Relaxed structures: R-3m RbLaSe2(0001) on P63/mmc WSe2(0001)

4 cells of RbLaSe2(0001) on 7 of WSe2(0001), with [2-1-10] along [5-4-10]; the film is strained by −1.8% and −1.8% in the plane and +1.5% along its normal. The learned potential PET-MAD placed the film on the substrate, for up to three pairs of terminations. DFT then relaxed up to 6 Å on each side of the interface, with the rest of the substrate held and the rest of the film rigid, and the same atoms of each slab alone.

The interface (12 La, 12 Rb, 80 Se and 28 W atoms), relaxed in r2SCAN+rVV10:
132
Lattice="-1.6497 8.5719 0 -6.5986 -5.7146 0 0 0 64" pbc="T T F"
Se -6.592 -1.912 7.273
Se -3.293 -1.912 7.273
Se -4.942 0.946 7.273
Se -1.643 0.946 7.273
Se -6.592 3.803 7.273
Se -3.293 3.803 7.273
Se -1.643 6.66 7.273
W -6.595 -3.817 8.937
W -4.945 -0.959 8.937
W -1.646 -0.959 8.937
W -6.595 1.898 8.937
W -3.296 1.898 8.937
W -4.945 4.755 8.937
W -1.646 4.755 8.937
Se -6.595 -1.912 10.597
Se -3.296 -1.912 10.597
Se -4.945 0.945 10.597
Se -1.646 0.945 10.597
Se -6.595 3.803 10.597
Se -3.296 3.803 10.597
Se -1.646 6.66 10.597
Se -6.599 -3.81 13.913
Se -4.949 -0.952 13.913
Se -1.65 -0.952 13.913
Se -6.599 1.905 13.913
Se -3.299 1.905 13.913
Se -4.949 4.762 13.913
Se -1.65 4.762 13.913
W -6.599 -1.905 15.579
W -3.299 -1.905 15.579
W -4.949 0.952 15.579
W -1.65 0.952 15.579
W -6.599 3.81 15.579
W -3.299 3.81 15.579
W -1.65 6.667 15.579
Se -6.599 -3.81 17.245
Se -4.949 -0.952 17.245
Se -1.65 -0.952 17.245
Se -6.599 1.905 17.245
Se -3.299 1.905 17.245
Se -4.949 4.762 17.245
Se -1.65 4.762 17.245
Se -6.599 -1.905 20.455
Se -3.299 -1.905 20.455
Se -4.949 0.952 20.455
Se -1.65 0.952 20.455
Se -6.599 3.81 20.455
Se -3.299 3.81 20.455
Se -1.65 6.667 20.455
W -6.599 -3.81 22.121
W -4.949 -0.952 22.121
W -1.65 -0.952 22.121
W -6.599 1.905 22.121
W -3.299 1.905 22.121
W -4.949 4.762 22.121
W -1.65 4.762 22.121
Se -6.599 -1.905 23.787
Se -3.299 -1.905 23.787
Se -4.949 0.952 23.787
Se -1.65 0.952 23.787
Se -6.599 3.81 23.787
Se -3.299 3.81 23.787
Se -1.65 6.667 23.787
Se -6.616 -3.826 27.041
Se -4.961 -0.962 27.041
Se -1.667 -0.967 27.037
Se -6.615 1.894 27.04
Se -3.321 1.892 27.041
Se -4.964 4.749 27.047
Se -1.664 4.753 27.042
W -6.609 -1.917 28.704
W -3.312 -1.914 28.712
W -4.972 0.94 28.713
W -1.674 0.93 28.705
W -6.615 3.79 28.711
W -3.312 3.793 28.71
W -1.667 6.664 28.71
Se -6.63 -3.826 30.358
Se -4.964 -0.964 30.379
Se -1.666 -0.964 30.384
Se -6.618 1.893 30.387
Se -3.318 1.884 30.374
Se -4.961 4.75 30.372
Se -1.653 4.759 30.363
Rb -5.227 -3.314 33.47
Rb -2.844 3.752 33.466
Se -6.927 -1.448 35.496
Se -3.621 1.408 35.537
Se -7.726 2.86 35.516
Se -4.434 5.695 35.526
La -4.438 -0.951 37.139
La -1.953 6.202 37.125
La -1.146 1.873 37.167
La -5.269 3.302 37.182
Se -5.263 -3.336 38.82
Se -1.97 -0.505 38.811
Se -6.095 0.923 38.819
Se -2.779 3.814 38.814
Rb -6.913 -1.443 41.154
Rb -3.614 1.414 41.154
Rb -7.738 2.843 41.154
Rb -4.439 5.7 41.154
Se -4.44 -0.968 43.503
Se -1.141 1.89 43.503
Se -5.265 3.318 43.503
Se -1.965 6.175 43.503
La -5.264 -3.348 45.156
La -1.964 -0.49 45.156
La -6.088 0.938 45.156
La -2.789 3.796 45.156
Se -6.912 -1.442 46.81
Se -3.613 1.416 46.81
Se -7.737 2.844 46.81
Se -4.438 5.701 46.81
Rb -4.439 -0.967 49.158
Rb -1.14 1.891 49.158
Rb -5.264 3.319 49.158
Rb -1.964 6.176 49.158
Se -5.265 -3.349 51.507
Se -1.965 -0.491 51.507
Se -6.09 0.937 51.507
Se -2.79 3.794 51.507
La -6.906 -1.424 53.141
La -4.432 5.719 53.141
La -3.621 1.392 53.167
La -7.745 2.821 53.167
Se -4.436 -0.962 54.777
Se -1.138 1.894 54.806
Se -5.262 3.323 54.806
Se -1.962 6.181 54.777
Rb -5.254 -3.33 56.835
Rb -2.779 3.814 56.835

The strained slab of R-3m RbLaSe2(0001) alone (12 La, 12 Rb and 24 Se atoms), relaxed in r2SCAN+rVV10:
48
Lattice="-1.6497 8.5719 0 -6.5986 -5.7146 0 0 0 38.4" pbc="T T F"
Rb -5.278 -3.389 7.537
Rb -2.803 3.759 7.537
Se -6.92 -1.46 9.525
Se -4.446 5.683 9.525
Se -3.615 1.416 9.571
Se -7.739 2.843 9.572
La -4.435 -0.952 11.174
La -1.149 1.866 11.227
La -5.273 3.295 11.228
La -1.96 6.19 11.175
Se -1.975 -0.518 12.847
Se -6.099 0.911 12.847
Se -5.259 -3.33 12.85
Se -2.784 3.813 12.851
Rb -6.917 -1.449 15.187
Rb -3.618 1.408 15.187
Rb -7.742 2.837 15.187
Rb -4.443 5.694 15.187
Se -4.444 -0.974 17.536
Se -1.144 1.884 17.536
Se -5.269 3.312 17.536
Se -1.969 6.169 17.536
La -5.268 -3.354 19.189
La -1.968 -0.496 19.189
La -6.092 0.932 19.189
La -2.793 3.79 19.189
Se -6.916 -1.448 20.843
Se -3.617 1.41 20.843
Se -7.741 2.838 20.843
Se -4.442 5.695 20.843
Rb -4.443 -0.973 23.191
Rb -1.143 1.885 23.191
Rb -5.268 3.313 23.191
Rb -1.968 6.17 23.191
Se -5.269 -3.355 25.54
Se -1.969 -0.498 25.54
Se -6.093 0.931 25.54
Se -2.794 3.788 25.54
La -6.91 -1.43 27.173
La -3.625 1.386 27.2
La -7.749 2.815 27.2
La -4.436 5.713 27.173
Se -4.44 -0.968 28.81
Se -1.142 1.888 28.839
Se -5.266 3.317 28.839
Se -1.966 6.175 28.81
Rb -5.258 -3.336 30.868
Rb -2.783 3.808 30.868
